Relaxed structures from a DFT study of the reaction HfCl4 → HfCl3* + Cl* (dissociative adsorption) on bare bixbyite In2O3(111)

They can include metastable forms and reference structures, such as a clean host or a free molecule. Learned potentials proposed many of the starting structures, and made any amorphous part.

A slab (48 In and 72 O atoms), relaxed in r2SCAN+rVV10 with the first 40 atoms held:
120
Lattice="14.3236 0 0 -7.1618 12.4046 0 0 0 27.5" pbc="T T F"
O -0.072 6.263 6
O 1.769 9.211 6
O -1.705 9.331 6
O 3.417 6.011 6.369
O -3.668 6.436 6.37
O 0.243 12.359 6.369
O 10.505 0.03 6.508
O 8.788 2.981 6.468
O 1.933 3.287 6.508
O 5.347 3.3 6.468
O 7.343 6.12 6.468
O 9.039 9.083 6.508
In -0.003 8.268 6.784
In 6.966 1.944 6.857
In 9.152 5.06 6.857
In 5.36 5.396 6.857
In -1.804 5.543 6.966
In 3.259 8.071 6.965
In -1.463 11.191 6.966
In 10.611 2.016 7.104
In 3.6 2.203 7.105
In 1.517 5.307 7.093
In 7.267 8.181 7.105
In -3.327 8.433 7.094
In 1.802 11.065 7.093
In 0.326 2.225 7.333
In -5.4 11.005 7.333
In 5.066 11.575 7.333
O 1.904 0.682 7.372
O 12.775 1.308 7.37
O 6.798 10.41 7.373
O 5.116 0.781 7.595
O 11.085 4.04 7.595
O 5.277 7.579 7.595
O -0.346 4.232 7.854
O 3.665 9.989 7.854
O -3.326 10.585 7.854
O 1.596 7.308 8.069
O -1.633 7.364 8.07
O 0.03 10.133 8.069
O 7.218 2.198 8.959
O 5.453 5.051 8.959
O 8.807 5.152 8.959
O 10.517 1.814 9.234
O 3.471 2.385 9.234
O 7.489 8.201 9.234
O 1.93 4.866 9.37
O -3.915 8.296 9.37
O 1.977 11.643 9.37
O 0.309 1.988 9.467
O -5.598 11.138 9.468
O 5.28 11.679 9.467
In 2.046 0.824 9.829
In 5.348 1.29 9.755
In 12.582 1.36 9.83
In 10.528 3.987 9.755
In 5.602 7.124 9.755
In 6.85 10.217 9.829
In -0.002 4.133 9.974
In 7.159 4.133 9.974
In -3.583 10.336 9.974
In 3.578 10.336 9.974
In 1.737 6.907 10.118
In -2.051 7.443 10.118
In 0.306 10.455 10.118
In 8.717 1.143 10.193
In 3.791 4.28 10.193
In 8.97 6.977 10.193
O -0.314 6.28 10.481
O 1.876 8.992 10.481
O -1.569 9.532 10.481
O -1.935 3.401 10.577
O 5.179 9.029 10.578
O -3.251 12.376 10.578
O 6.829 0.065 10.713
O 10.848 5.882 10.713
O 3.801 6.453 10.714
O 5.512 3.115 10.988
O 8.865 3.216 10.988
O 7.1 6.069 10.989
O 1.628 0.902 11.878
O 12.723 0.96 11.879
O 7.126 10.539 11.878
O 0.341 4.035 12.095
O -3.84 10.087 12.095
O 3.491 10.683 12.095
O 9.041 0.688 12.353
O 3.235 4.225 12.353
O 9.202 7.487 12.352
In -0.331 6.041 12.616
O 1.544 6.958 12.579
O -1.91 7.584 12.579
In 2.09 9.097 12.616
In -1.766 9.666 12.616
O 0.359 10.261 12.578
In 7.051 0.086 12.843
In 10.719 6.065 12.843
In 3.706 6.251 12.843
In -1.523 2.96 12.855
In 5.354 9.606 12.854
In -3.84 12.238 12.855
In 11.059 0.196 12.982
In 1.799 2.724 12.982
In 8.619 9.48 12.982
In 8.959 2.871 13.09
In 5.166 3.207 13.09
In 7.353 6.323 13.09
In 7.159 12.403 13.163
O -1.939 4.979 13.44
O 3.814 8.236 13.44
O -1.883 11.59 13.44
O 6.975 2.147 13.479
O 8.972 4.968 13.48
O 5.53 5.286 13.479
O 3.662 1.831 13.579
O 10.901 2.256 13.579
O 6.914 8.313 13.578
O 0.067 2.003 13.948
O -5.463 11.34 13.947
O 5.388 11.46 13.947

A slab (4 Cl, 1 Hf, 48 In and 72 O atoms), relaxed in r2SCAN+rVV10 with the first 40 atoms held:
125
Lattice="14.3236 0 0 -7.1618 12.4046 0 0 0 27.5" pbc="T T F"
O -0.072 6.263 6
O 1.769 9.211 6
O -1.705 9.331 6
O 3.417 6.011 6.369
O -3.668 6.436 6.37
O 0.243 12.359 6.369
O 10.505 0.03 6.508
O 8.788 2.981 6.468
O 1.933 3.287 6.508
O 5.347 3.3 6.468
O 7.343 6.12 6.468
O 9.039 9.083 6.508
In -0.003 8.268 6.784
In 6.966 1.944 6.857
In 9.152 5.06 6.857
In 5.36 5.396 6.857
In -1.804 5.543 6.966
In 3.259 8.071 6.965
In -1.463 11.191 6.966
In 10.611 2.016 7.104
In 3.6 2.203 7.105
In 1.517 5.307 7.093
In 7.267 8.181 7.105
In -3.327 8.433 7.094
In 1.802 11.065 7.093
In 0.326 2.225 7.333
In -5.4 11.005 7.333
In 5.066 11.575 7.333
O 1.904 0.682 7.372
O 12.775 1.308 7.37
O 6.798 10.41 7.373
O 5.116 0.781 7.595
O 11.085 4.04 7.595
O 5.277 7.579 7.595
O -0.346 4.232 7.854
O 3.665 9.989 7.854
O -3.326 10.585 7.854
O 1.596 7.308 8.069
O -1.633 7.364 8.07
O 0.03 10.133 8.069
O 7.224 2.194 8.953
O 5.472 5.052 8.95
O 8.804 5.157 8.954
O 10.513 1.808 9.23
O 3.467 2.381 9.236
O 7.496 8.202 9.23
O 1.932 4.868 9.355
O -3.903 8.299 9.38
O 1.974 11.647 9.363
O 0.303 1.981 9.464
O -5.597 11.161 9.476
O 5.281 11.682 9.472
In 10.508 3.995 9.74
In 5.343 1.289 9.758
In 12.578 1.356 9.799
In 5.606 7.126 9.758
In 6.854 10.212 9.806
In 2.031 0.846 9.879
In 0.004 4.136 9.96
In 7.167 4.132 9.973
In -3.583 10.34 9.985
In 3.571 10.334 9.968
In 1.733 6.908 10.128
In -2.027 7.427 10.136
In 0.301 10.456 10.118
In 8.71 1.141 10.189
In 3.81 4.294 10.155
In 8.979 6.983 10.195
O -1.955 3.395 10.529
O -0.314 6.239 10.528
O 1.874 9.007 10.464
O -1.573 9.529 10.492
O 5.186 9.039 10.57
O -3.281 12.395 10.615
O 6.819 0.062 10.713
O 10.846 5.882 10.711
O 3.811 6.471 10.697
O 5.538 3.105 10.975
O 8.871 3.212 10.986
O 7.113 6.074 10.985
O 12.762 0.988 11.883
O 7.15 10.517 11.852
O 1.58 0.993 11.958
O 0.289 3.91 12.066
O -3.836 10.097 12.11
O 3.494 10.686 12.084
O 3.283 4.237 12.249
O 9.046 0.687 12.348
O 9.213 7.494 12.355
O 1.566 6.966 12.48
O -1.87 7.57 12.607
In 2.09 9.099 12.602
In -1.762 9.655 12.633
O 0.362 10.266 12.576
In -1.618 2.998 12.714
In -0.256 5.979 12.708
In 7.055 0.082 12.846
In 10.736 6.09 12.845
In 5.354 9.58 12.832
In 3.685 6.238 12.851
In -3.833 12.266 12.879
In 11.06 0.186 12.976
In 1.864 2.853 13.027
In 8.634 9.476 12.99
In 8.954 2.877 13.091
In 5.191 3.223 13.075
In 7.358 6.321 13.09
In 7.159 12.35 13.079
O -1.948 4.96 13.394
O 3.809 8.234 13.425
O -1.881 11.591 13.44
O 6.984 2.145 13.474
O 8.984 4.971 13.463
O 5.534 5.294 13.465
O 3.676 1.86 13.566
O 10.905 2.246 13.559
O 6.923 8.316 13.568
O -5.475 11.365 13.935
O 5.407 11.452 13.895
O -0.017 2.001 14.13
Cl 1.372 4.695 14.873
Hf 0 2.433 16.037
Cl -1.454 4.123 16.749
Cl 13.184 0.572 16.821
Cl 2.107 2.087 16.976

A slab (4 Cl, 1 Hf, 48 In and 72 O atoms), relaxed in r2SCAN+rVV10 with the first 40 atoms held:
125
Lattice="14.3236 0 0 -7.1618 12.4046 0 0 0 27.5" pbc="T T F"
O -0.072 6.263 6
O 1.769 9.211 6
O -1.705 9.331 6
O 3.417 6.011 6.369
O -3.668 6.436 6.37
O 0.243 12.359 6.369
O 10.505 0.03 6.508
O 8.788 2.981 6.468
O 1.933 3.287 6.508
O 5.347 3.3 6.468
O 7.343 6.12 6.468
O 9.039 9.083 6.508
In -0.003 8.268 6.784
In 6.966 1.944 6.857
In 9.152 5.06 6.857
In 5.36 5.396 6.857
In -1.804 5.543 6.966
In 3.259 8.071 6.965
In -1.463 11.191 6.966
In 10.611 2.016 7.104
In 3.6 2.203 7.105
In 1.517 5.307 7.093
In 7.267 8.181 7.105
In -3.327 8.433 7.094
In 1.802 11.065 7.093
In 0.326 2.225 7.333
In -5.4 11.005 7.333
In 5.066 11.575 7.333
O 1.904 0.682 7.372
O 12.775 1.308 7.37
O 6.798 10.41 7.373
O 5.116 0.781 7.595
O 11.085 4.04 7.595
O 5.277 7.579 7.595
O -0.346 4.232 7.854
O 3.665 9.989 7.854
O -3.326 10.585 7.854
O 1.596 7.308 8.069
O -1.633 7.364 8.07
O 0.03 10.133 8.069
O 7.225 2.193 8.953
O 5.472 5.051 8.951
O 8.803 5.157 8.954
O 10.513 1.808 9.23
O 3.467 2.381 9.236
O 7.496 8.202 9.23
O 1.932 4.868 9.354
O -3.904 8.3 9.38
O 1.974 11.646 9.364
O 0.304 1.981 9.464
O -5.597 11.162 9.476
O 5.281 11.681 9.471
In 10.508 3.994 9.74
In 5.343 1.289 9.758
In 12.578 1.355 9.799
In 5.606 7.126 9.758
In 6.855 10.212 9.806
In 2.031 0.847 9.88
In 0.006 4.136 9.96
In 7.167 4.131 9.973
In -3.584 10.341 9.985
In 3.571 10.333 9.968
In 1.735 6.908 10.127
In -2.029 7.429 10.135
In 0.301 10.455 10.119
In 8.711 1.14 10.19
In 3.81 4.294 10.155
In 8.979 6.983 10.195
O -1.954 3.396 10.528
O -0.313 6.241 10.525
O 1.873 9.006 10.467
O -1.573 9.531 10.491
O 5.186 9.039 10.57
O -3.281 12.396 10.616
O 6.819 0.062 10.714
O 10.846 5.882 10.711
O 3.81 6.471 10.699
O 5.539 3.104 10.974
O 8.872 3.212 10.986
O 7.113 6.073 10.985
O 12.761 0.988 11.882
O 7.15 10.518 11.851
O 1.579 0.995 11.96
O 0.291 3.914 12.069
O -3.836 10.098 12.111
O 3.493 10.686 12.084
O 3.284 4.234 12.248
O 9.047 0.686 12.349
O 9.212 7.494 12.355
O 1.564 6.963 12.488
O -1.873 7.571 12.602
In 2.09 9.098 12.604
In -1.762 9.656 12.632
O 0.362 10.265 12.577
In -1.617 2.998 12.712
In -0.261 5.983 12.701
In 7.055 0.082 12.847
In 10.734 6.09 12.844
In 5.354 9.579 12.831
In 3.684 6.235 12.852
In -3.833 12.266 12.88
In 11.061 0.186 12.978
In 1.864 2.852 13.032
In 8.633 9.477 12.99
In 8.955 2.877 13.091
In 5.192 3.222 13.074
In 7.358 6.321 13.091
In 7.158 12.351 13.078
O -1.947 4.961 13.392
O 3.809 8.232 13.423
O -1.881 11.591 13.44
O 6.985 2.145 13.473
O 8.984 4.971 13.461
O 5.534 5.292 13.464
O 3.678 1.858 13.569
O 10.907 2.248 13.559
O 6.923 8.316 13.569
O -5.476 11.366 13.936
O 5.409 11.45 13.893
O -0.027 2.004 14.131
Cl 1.411 4.659 14.892
Hf -0.052 2.456 16.035
Cl -1.448 4.204 16.729
Cl 13.013 0.655 16.786
Cl 1.994 2.028 17.063

A slab (4 Cl, 1 Hf, 48 In and 72 O atoms), relaxed in r2SCAN+rVV10 with the first 40 atoms held:
125
Lattice="14.3236 0 0 -7.1618 12.4046 0 0 0 27.5" pbc="T T F"
O -0.072 6.263 6
O 1.769 9.211 6
O -1.705 9.331 6
O 3.417 6.011 6.369
O -3.668 6.436 6.37
O 0.243 12.359 6.369
O 10.505 0.03 6.508
O 8.788 2.981 6.468
O 1.933 3.287 6.508
O 5.347 3.3 6.468
O 7.343 6.12 6.468
O 9.039 9.083 6.508
In -0.003 8.268 6.784
In 6.966 1.944 6.857
In 9.152 5.06 6.857
In 5.36 5.396 6.857
In -1.804 5.543 6.966
In 3.259 8.071 6.965
In -1.463 11.191 6.966
In 10.611 2.016 7.104
In 3.6 2.203 7.105
In 1.517 5.307 7.093
In 7.267 8.181 7.105
In -3.327 8.433 7.094
In 1.802 11.065 7.093
In 0.326 2.225 7.333
In -5.4 11.005 7.333
In 5.066 11.575 7.333
O 1.904 0.682 7.372
O 12.775 1.308 7.37
O 6.798 10.41 7.373
O 5.116 0.781 7.595
O 11.085 4.04 7.595
O 5.277 7.579 7.595
O -0.346 4.232 7.854
O 3.665 9.989 7.854
O -3.326 10.585 7.854
O 1.596 7.308 8.069
O -1.633 7.364 8.07
O 0.03 10.133 8.069
O 7.233 2.18 8.949
O 5.476 5.048 8.943
O 8.799 5.146 8.947
O 10.525 1.801 9.234
O 3.466 2.372 9.235
O 7.491 8.2 9.226
O 1.933 4.869 9.341
O -3.913 8.3 9.373
O 1.977 11.641 9.365
O 0.314 1.991 9.471
O -5.604 11.163 9.479
O 5.284 11.687 9.48
In 10.516 3.985 9.738
In 5.343 1.282 9.758
In 12.593 1.358 9.803
In 5.598 7.122 9.759
In 6.85 10.204 9.796
In 2.027 0.846 9.88
In 7.171 4.123 9.965
In 0.015 4.156 9.978
In -3.587 10.336 9.98
In 3.571 10.329 9.971
In 3.818 4.293 10.129
In 1.739 6.904 10.131
In -2.04 7.429 10.131
In 0.303 10.446 10.119
In 8.711 1.133 10.187
In 8.97 6.973 10.176
O -1.933 3.387 10.527
O -0.317 6.26 10.525
O 1.881 9.004 10.469
O -1.579 9.535 10.485
O 5.184 9.038 10.566
O -3.297 12.392 10.618
O 6.811 0.049 10.71
O 10.832 5.876 10.687
O 3.813 6.467 10.702
O 5.558 3.092 10.958
O 8.877 3.205 10.979
O 7.107 6.068 10.974
O 7.147 10.488 11.848
O 12.814 0.995 11.911
O 1.54 0.989 11.978
O 0.328 3.985 12.107
O -3.842 10.087 12.107
O 3.513 10.676 12.098
O 3.301 4.204 12.188
O 9.041 0.661 12.334
O 9.19 7.482 12.337
O 1.573 6.945 12.477
O -1.924 7.572 12.563
In 2.096 9.075 12.609
In -1.759 9.644 12.627
O 0.367 10.243 12.569
In -1.604 3 12.713
In -0.313 6.054 12.72
In 7.054 0.065 12.843
In 10.688 6.07 12.821
In 5.35 9.562 12.84
In 3.66 6.199 12.868
In -3.822 12.233 12.867
In 11.065 0.182 12.967
In 1.901 2.84 13.004
In 8.635 9.451 12.989
In 7.168 12.299 13.046
In 8.946 2.864 13.082
In 5.199 3.209 13.055
In 7.333 6.311 13.081
O -2.009 4.939 13.311
O 3.816 8.212 13.424
O -1.872 11.562 13.449
O 3.713 1.806 13.49
O 6.986 2.127 13.471
O 10.897 2.228 13.505
O 8.949 4.958 13.455
O 5.525 5.276 13.452
O 6.921 8.308 13.583
O -5.476 11.349 13.93
O 5.426 11.465 13.91
O 0.029 2.425 14.28
Cl 2.464 4.352 15.115
Cl -0.177 6.112 15.425
Hf 0.019 3.622 15.795
Cl 12.098 3.463 16.426
Cl 0.97 2.609 17.655

A slab (4 Cl, 1 Hf, 48 In and 72 O atoms), relaxed in r2SCAN+rVV10 with the first 40 atoms held:
125
Lattice="14.3236 0 0 -7.1618 12.4046 0 0 0 27.5" pbc="T T F"
O -0.072 6.263 6
O 1.769 9.211 6
O -1.705 9.331 6
O 3.417 6.01 6.369
O -3.668 6.436 6.37
O 0.243 12.359 6.369
O 10.505 0.03 6.508
O 8.788 2.981 6.468
O 1.933 3.287 6.508
O 5.347 3.3 6.468
O 7.343 6.12 6.468
O 9.039 9.083 6.508
In -0.003 8.268 6.784
In 6.966 1.944 6.857
In 9.152 5.06 6.857
In 5.36 5.396 6.857
In -1.804 5.543 6.966
In 3.259 8.071 6.965
In -1.462 11.191 6.966
In 10.611 2.016 7.104
In 3.6 2.203 7.105
In 1.517 5.307 7.093
In 7.268 8.181 7.105
In -3.327 8.433 7.094
In 1.802 11.065 7.093
In 0.326 2.225 7.333
In -5.4 11.005 7.333
In 5.066 11.575 7.333
O 1.904 0.682 7.372
O 12.776 1.308 7.37
O 6.798 10.41 7.373
O 5.116 0.781 7.595
O 11.084 4.04 7.595
O 5.277 7.579 7.595
O -0.346 4.232 7.854
O 3.665 9.989 7.854
O -3.326 10.585 7.854
O 1.596 7.308 8.069
O -1.633 7.364 8.07
O 0.03 10.132 8.069
O 7.224 2.193 8.953
O 5.472 5.052 8.95
O 8.804 5.157 8.954
O 10.514 1.808 9.229
O 3.467 2.381 9.236
O 7.496 8.202 9.23
O 1.932 4.868 9.354
O -3.903 8.299 9.379
O 1.973 11.647 9.363
O 0.303 1.981 9.464
O -5.597 11.161 9.476
O 5.281 11.682 9.471
In 10.508 3.994 9.739
In 5.343 1.289 9.758
In 12.578 1.356 9.798
In 5.606 7.126 9.758
In 6.854 10.212 9.805
In 2.031 0.846 9.879
In 0.005 4.136 9.96
In 7.167 4.131 9.973
In -3.583 10.34 9.984
In 3.571 10.333 9.968
In 1.734 6.908 10.127
In -2.028 7.428 10.135
In 0.301 10.455 10.118
In 8.71 1.14 10.189
In 3.81 4.294 10.154
In 8.979 6.982 10.194
O -1.954 3.395 10.529
O -0.314 6.24 10.527
O 1.873 9.007 10.466
O -1.573 9.53 10.491
O 5.186 9.039 10.57
O -3.281 12.395 10.615
O 6.819 0.062 10.713
O 10.847 5.881 10.711
O 3.811 6.471 10.698
O 5.539 3.104 10.974
O 8.871 3.212 10.986
O 7.113 6.073 10.985
O 12.762 0.988 11.882
O 7.15 10.517 11.851
O 1.58 0.994 11.958
O 0.291 3.913 12.067
O -3.837 10.097 12.11
O 3.494 10.686 12.084
O 3.284 4.236 12.248
O 9.047 0.686 12.348
O 9.213 7.494 12.355
O 1.565 6.964 12.485
O -1.872 7.57 12.603
In 2.09 9.098 12.603
In -1.762 9.655 12.632
O 0.362 10.265 12.577
In -1.616 2.998 12.714
In -0.259 5.981 12.704
In 7.055 0.081 12.846
In 10.735 6.09 12.844
In 5.354 9.579 12.831
In 3.685 6.237 12.851
In -3.833 12.266 12.879
In 11.061 0.187 12.976
In 1.865 2.853 13.027
In 8.633 9.476 12.99
In 8.954 2.877 13.091
In 5.192 3.222 13.075
In 7.359 6.321 13.09
In 7.159 12.35 13.078
O -1.946 4.96 13.395
O 3.809 8.233 13.424
O -1.882 11.59 13.439
O 6.984 2.145 13.473
O 8.985 4.971 13.462
O 5.534 5.293 13.464
O 3.677 1.859 13.566
O 10.907 2.247 13.558
O 6.923 8.316 13.568
O -5.475 11.366 13.935
O 5.408 11.452 13.893
O -0.021 2.003 14.128
Cl 1.393 4.674 14.883
Hf -0.011 2.44 16.035
Cl 13.128 0.599 16.805
Cl -1.437 4.153 16.754
Cl 2.077 2.056 17

A slab (4 Cl, 1 Hf, 48 In and 72 O atoms), relaxed in r2SCAN+rVV10 with the first 40 atoms held:
125
Lattice="14.3236 0 0 -7.1618 12.4046 0 0 0 27.5" pbc="T T F"
O -0.072 6.263 6
O 1.769 9.211 6
O -1.705 9.331 6
O 3.417 6.011 6.369
O -3.668 6.436 6.37
O 0.243 12.359 6.369
O 10.505 0.03 6.508
O 8.788 2.981 6.468
O 1.933 3.287 6.508
O 5.347 3.3 6.468
O 7.343 6.12 6.468
O 9.039 9.083 6.508
In -0.003 8.268 6.784
In 6.966 1.944 6.857
In 9.152 5.06 6.857
In 5.36 5.396 6.857
In -1.804 5.543 6.966
In 3.259 8.071 6.965
In -1.463 11.191 6.966
In 10.611 2.016 7.104
In 3.6 2.203 7.105
In 1.517 5.307 7.093
In 7.267 8.181 7.105
In -3.327 8.433 7.094
In 1.802 11.065 7.093
In 0.326 2.225 7.333
In -5.4 11.005 7.333
In 5.066 11.575 7.333
O 1.904 0.682 7.372
O 12.775 1.308 7.37
O 6.798 10.41 7.373
O 5.116 0.781 7.595
O 11.085 4.04 7.595
O 5.277 7.579 7.595
O -0.346 4.232 7.854
O 3.665 9.989 7.854
O -3.326 10.585 7.854
O 1.596 7.308 8.069
O -1.633 7.364 8.07
O 0.03 10.133 8.069
O 8.801 5.179 8.944
O 7.215 2.204 8.953
O 5.468 5.057 8.95
O 10.525 1.823 9.229
O 3.471 2.38 9.239
O 7.494 8.201 9.225
O 1.974 11.641 9.337
O 1.924 4.866 9.386
O -3.921 8.293 9.363
O 0.295 1.988 9.477
O -5.603 11.151 9.469
O 5.288 11.686 9.474
In 10.504 4.003 9.733
In 2.036 0.831 9.828
In 5.364 1.268 9.784
In 12.564 1.346 9.849
In 5.604 7.132 9.752
In 6.844 10.203 9.792
In 0.002 4.133 9.971
In 7.165 4.142 9.971
In -3.591 10.334 9.974
In 3.568 10.342 9.976
In 1.743 6.924 10.129
In -2.046 7.437 10.119
In 0.3 10.46 10.13
In 8.705 1.145 10.162
In 3.817 4.293 10.155
In 8.971 6.982 10.191
O -0.312 6.247 10.512
O 1.9 8.994 10.489
O -1.6 9.524 10.453
O -1.949 3.413 10.554
O 5.185 9.034 10.564
O -3.291 12.39 10.607
O 10.855 5.882 10.717
O 3.81 6.462 10.699
O 6.831 0.061 10.754
O 5.521 3.117 10.976
O 8.871 3.277 10.968
O 7.101 6.082 10.987
O 7.145 10.502 11.839
O 1.569 0.957 11.908
O 12.733 1.006 11.945
O -3.842 10.094 12.1
O 3.528 10.691 12.082
O 9.108 0.778 12.205
O 0.279 3.932 12.154
O 3.273 4.253 12.278
O 9.205 7.498 12.345
O 0.332 10.21 12.437
O 1.555 6.954 12.571
O -1.904 7.583 12.586
In -1.765 9.677 12.597
In -1.683 3.011 12.721
In -0.311 6.051 12.652
In 2.101 9.15 12.655
In 10.721 6.09 12.846
In 3.715 6.262 12.836
In 5.351 9.597 12.841
In 1.892 2.797 12.872
In -3.799 12.243 12.865
In 7.223 0.01 12.968
In 8.631 9.476 12.986
In 7.143 12.326 13.03
In 8.954 2.875 13.064
In 5.222 3.197 13.078
In 7.358 6.324 13.089
In 10.955 0.148 13.156
O 3.818 8.239 13.436
O -1.843 11.598 13.419
O 7.002 2.137 13.469
O -1.93 4.987 13.45
O 8.986 4.981 13.473
O 5.534 5.284 13.47
O 3.654 1.858 13.567
O 10.892 2.275 13.624
O 6.921 8.319 13.576
O -5.471 11.376 13.911
O 5.441 11.459 13.937
O 0.071 1.968 14.179
Cl 1.846 11.679 14.815
Cl 1.639 4.496 15.417
Hf 0.295 2.593 15.942
Cl -1.765 3.172 16.807
Cl 1.44 1.022 17.181

A slab (4 Cl, 1 Hf, 48 In and 72 O atoms), relaxed in r2SCAN+rVV10 with the first 40 atoms held:
125
Lattice="14.3236 0 0 -7.1618 12.4046 0 0 0 27.5" pbc="T T F"
O -0.072 6.263 6
O 1.769 9.211 6
O -1.705 9.331 6
O 3.417 6.011 6.369
O -3.668 6.436 6.37
O 0.243 12.359 6.369
O 10.505 0.03 6.508
O 8.788 2.981 6.468
O 1.933 3.287 6.508
O 5.347 3.3 6.468
O 7.343 6.12 6.468
O 9.039 9.083 6.508
In -0.003 8.268 6.784
In 6.966 1.944 6.857
In 9.152 5.06 6.857
In 5.36 5.396 6.857
In -1.804 5.543 6.966
In 3.259 8.071 6.965
In -1.463 11.191 6.966
In 10.611 2.016 7.104
In 3.6 2.203 7.105
In 1.517 5.307 7.093
In 7.267 8.181 7.105
In -3.327 8.433 7.094
In 1.802 11.065 7.093
In 0.326 2.225 7.333
In -5.4 11.005 7.333
In 5.066 11.575 7.333
O 1.904 0.682 7.372
O 12.775 1.308 7.37
O 6.798 10.41 7.373
O 5.116 0.781 7.595
O 11.085 4.04 7.595
O 5.277 7.579 7.595
O -0.346 4.232 7.854
O 3.665 9.989 7.854
O -3.326 10.585 7.854
O 1.596 7.308 8.069
O -1.633 7.364 8.07
O 0.03 10.133 8.069
O 7.224 2.194 8.953
O 5.472 5.051 8.95
O 8.804 5.157 8.954
O 10.513 1.808 9.23
O 3.467 2.382 9.236
O 7.496 8.202 9.23
O 1.932 4.868 9.354
O -3.903 8.299 9.38
O 1.974 11.647 9.363
O 0.304 1.981 9.464
O -5.597 11.161 9.476
O 5.281 11.682 9.472
In 10.508 3.995 9.74
In 5.343 1.29 9.758
In 12.578 1.356 9.799
In 5.606 7.126 9.758
In 6.855 10.212 9.806
In 2.031 0.846 9.879
In 0.004 4.136 9.96
In 7.166 4.132 9.973
In -3.583 10.34 9.985
In 3.571 10.334 9.968
In 1.733 6.909 10.128
In -2.027 7.427 10.136
In 0.301 10.456 10.118
In 8.71 1.141 10.189
In 3.81 4.294 10.155
In 8.979 6.983 10.195
O -1.955 3.395 10.529
O -0.314 6.239 10.529
O 1.874 9.008 10.464
O -1.572 9.529 10.492
O 5.186 9.039 10.57
O -3.281 12.395 10.615
O 6.819 0.062 10.713
O 10.846 5.882 10.711
O 3.812 6.47 10.698
O 5.538 3.105 10.975
O 8.871 3.213 10.986
O 7.114 6.074 10.985
O 12.763 0.989 11.884
O 7.15 10.517 11.852
O 1.58 0.993 11.958
O 0.29 3.909 12.065
O -3.836 10.097 12.111
O 3.494 10.686 12.084
O 3.283 4.236 12.249
O 9.046 0.687 12.347
O 9.213 7.494 12.355
O 1.566 6.967 12.478
O -1.87 7.569 12.608
In 2.09 9.099 12.602
In -1.761 9.654 12.633
O 0.362 10.266 12.576
In -1.617 2.999 12.714
In -0.255 5.978 12.71
In 7.055 0.082 12.846
In 10.736 6.091 12.845
In 5.354 9.579 12.831
In 3.684 6.238 12.851
In -3.833 12.266 12.879
In 11.06 0.187 12.976
In 1.864 2.853 13.026
In 8.634 9.476 12.99
In 8.954 2.877 13.09
In 5.191 3.223 13.075
In 7.358 6.321 13.091
In 7.16 12.35 13.078
O -1.947 4.96 13.394
O 3.809 8.234 13.425
O -1.881 11.591 13.44
O 6.984 2.145 13.473
O 8.985 4.972 13.462
O 5.533 5.294 13.464
O 3.676 1.86 13.567
O 10.906 2.246 13.559
O 6.923 8.316 13.569
O -5.475 11.366 13.935
O 5.408 11.453 13.894
O -0.014 2.003 14.132
Cl 1.368 4.705 14.867
Hf 0.002 2.437 16.038
Cl -1.454 4.125 16.75
Cl 13.192 0.575 16.831
Cl 2.112 2.106 16.977

A slab (4 Cl, 1 Hf, 48 In and 72 O atoms), relaxed in r2SCAN+rVV10 with the first 40 atoms held:
125
Lattice="14.3236 0 0 -7.1618 12.4046 0 0 0 27.5" pbc="T T F"
O -0.072 6.263 6
O 1.769 9.211 6
O -1.705 9.331 6
O 3.417 6.01 6.369
O -3.668 6.436 6.37
O 0.243 12.359 6.369
O 10.505 0.03 6.508
O 8.788 2.981 6.468
O 1.933 3.287 6.508
O 5.347 3.3 6.468
O 7.343 6.12 6.468
O 9.039 9.083 6.508
In -0.003 8.268 6.784
In 6.966 1.944 6.857
In 9.152 5.06 6.857
In 5.36 5.396 6.857
In -1.804 5.543 6.966
In 3.259 8.071 6.965
In -1.462 11.191 6.966
In 10.611 2.016 7.104
In 3.6 2.203 7.105
In 1.517 5.307 7.093
In 7.268 8.181 7.105
In -3.327 8.433 7.094
In 1.802 11.065 7.093
In 0.326 2.225 7.333
In -5.4 11.005 7.333
In 5.066 11.575 7.333
O 1.904 0.682 7.372
O 12.776 1.308 7.37
O 6.798 10.41 7.373
O 5.116 0.781 7.595
O 11.084 4.04 7.595
O 5.277 7.579 7.595
O -0.346 4.232 7.854
O 3.665 9.989 7.854
O -3.326 10.585 7.854
O 1.596 7.308 8.069
O -1.633 7.364 8.07
O 0.03 10.132 8.069
O 7.228 2.203 8.942
O 5.478 5.057 8.949
O 8.81 5.169 8.953
O 10.51 1.82 9.224
O 3.478 2.386 9.227
O 7.49 8.204 9.23
O 1.923 4.862 9.361
O -3.907 8.301 9.376
O 1.984 11.645 9.367
O 0.3 1.977 9.468
O -5.606 11.173 9.491
O 5.278 11.673 9.459
In 10.522 4.002 9.75
In 5.346 1.292 9.756
In 12.561 1.359 9.785
In 5.589 7.12 9.773
In 6.845 10.206 9.786
In 2.043 0.868 9.867
In 0.015 4.118 9.989
In 7.178 4.142 9.974
In -3.582 10.341 9.982
In 3.577 10.33 9.967
In 3.823 4.303 10.133
In 1.742 6.912 10.135
In -2.031 7.425 10.134
In 0.306 10.455 10.12
In 8.693 1.155 10.155
In 8.975 6.987 10.197
O -0.319 6.216 10.524
O 1.892 9.018 10.48
O -1.569 9.526 10.483
O 3.867 0 10.624
O -1.935 3.396 10.552
O 5.184 9.034 10.569
O 6.798 0.049 10.696
O 10.844 5.888 10.72
O 3.8 6.468 10.732
O 5.57 3.093 10.963
O 8.878 3.235 10.982
O 7.111 6.084 10.988
O 12.686 0.927 11.83
O 7.091 10.51 11.857
O 1.609 1.105 11.959
O -3.828 10.093 12.1
O 3.573 10.657 12.121
O 0.295 3.885 12.17
O 3.327 4.188 12.177
O 9.004 0.7 12.251
O 9.197 7.503 12.36
O 1.524 6.982 12.465
O -1.886 7.577 12.59
In 2.093 9.094 12.627
In -1.754 9.658 12.622
O 0.375 10.271 12.559
In -0.29 5.995 12.691
In 7.062 0.083 12.843
In -1.606 2.973 12.768
In 5.349 9.544 12.833
In 10.936 0.176 12.932
In 10.721 6.088 12.853
In 3.601 6.172 12.941
In -3.804 12.286 12.871
In -7.12 12.397 12.896
In 8.638 9.489 12.983
In 1.935 2.916 13.103
In 8.943 2.892 13.092
In 5.216 3.228 13.062
In 7.336 6.329 13.095
O -1.951 4.971 13.413
O 3.801 8.21 13.43
O -1.87 11.587 13.434
O 6.993 2.142 13.471
O 10.892 2.255 13.505
O 8.968 4.985 13.463
O 5.526 5.294 13.467
O 3.71 1.857 13.609
O 6.923 8.339 13.586
O -5.477 11.398 13.852
O 5.49 11.613 14.015
O -0.475 1.704 14.237
Cl 1.96 4.834 14.807
Cl 3.038 12.268 15.44
Hf 12.704 0.696 15.505
Cl 11.941 2.539 16.779
Cl 6.953 12.011 16.985
